Relaxed structures: P4/mmm MnIr(112) on Fm-3m LiBr(110)

1 cell of MnIr(112) on 1 of LiBr(110), with [1-10] along [1-10]; the film is strained by +3.1% and −0.3% in the plane and −1.6% along its normal. The learned potential PET-MAD placed the film on the substrate, for up to three pairs of terminations. DFT then relaxed up to 6 Å on each side of the interface, with the rest of the substrate held and the rest of the film rigid, and the same atoms of each slab alone.

The interface (10 Br, 9 Ir, 10 Li and 9 Mn atoms), relaxed in r2SCAN+rVV10:
38
Lattice="3.8478 0 0 0 5.4416 0 0 0 43.2" pbc="T T F"
Br 1.933 5.436 6.681
Li 1.927 2.721 7.054
Li 0.011 0.007 8.453
Br 0.003 2.724 8.679
Br 1.923 5.437 10.563
Li 1.925 2.723 10.65
Li 0 0 12.473
Br 0 2.721 12.473
Br 1.924 0 14.397
Li 1.924 2.721 14.397
Li 0 0 16.321
Br 0 2.721 16.321
Br 1.924 0 18.245
Li 1.924 2.721 18.245
Li 3.846 0.004 20.222
Br 3.843 2.732 20.151
Li 1.916 2.713 21.958
Br 1.913 0.034 22.064
Br 3.824 2.795 23.952
Li 1.867 5.01 24.54
Mn 3.795 1.443 26.16
Ir 3.793 4.155 26.262
Ir 1.871 0.174 27.429
Mn 1.87 2.891 27.48
Ir 3.795 1.647 28.775
Mn 3.795 4.383 28.783
Mn 1.87 0.386 30.06
Ir 1.87 3.093 30.094
Mn 3.794 1.82 31.4
Ir 3.794 4.541 31.4
Ir 1.87 0.555 32.695
Mn 1.87 3.276 32.695
Ir 3.794 2.01 33.99
Mn 3.794 4.731 33.99
Mn 1.87 0.745 35.285
Ir 1.87 3.465 35.285
Mn 3.794 2.2 36.58
Ir 3.794 4.921 36.58

The slab of Fm-3m LiBr(110) alone (10 Br and 10 Li atoms), relaxed in r2SCAN+rVV10:
20
Lattice="3.8478 0 0 0 5.4416 0 0 0 30.72" pbc="T T F"
Br 1.933 5.436 6.683
Li 1.927 2.721 7.057
Li 0.011 0.007 8.455
Br 0.003 2.724 8.682
Br 1.923 5.437 10.566
Li 1.925 2.723 10.653
Li 0 0 12.476
Br 0 2.721 12.476
Br 1.924 0 14.4
Li 1.924 2.721 14.4
Li 0 0 16.323
Br 0 2.721 16.323
Br 1.924 0 18.247
Li 1.924 2.721 18.247
Li 0.001 0.005 20.071
Br 0 2.721 20.156
Br 1.923 0.001 22.041
Li 1.926 2.725 22.269
Li 3.847 0.003 23.663
Br 0.001 2.718 24.037

The strained slab of P4/mmm MnIr(112) alone (9 Ir and 9 Mn atoms), relaxed in r2SCAN+rVV10:
18
Lattice="3.8478 0 0 0 5.4416 0 0 0 24" pbc="T T F"
Mn 3.788 1.485 6.753
Ir 3.788 4.214 6.917
Ir 1.864 0.191 8.026
Mn 1.864 2.911 8.06
Ir 3.788 1.668 9.387
Mn 3.788 4.388 9.396
Mn 1.864 0.402 10.664
Ir 1.864 3.111 10.7
Mn 3.788 1.85 12
Ir 3.788 4.571 12
Ir 1.864 0.585 13.295
Mn 1.864 3.306 13.295
Ir 3.788 2.04 14.59
Mn 3.788 4.761 14.59
Mn 1.864 0.774 15.885
Ir 1.864 3.495 15.885
Mn 3.788 2.23 17.18
Ir 3.788 4.95 17.18
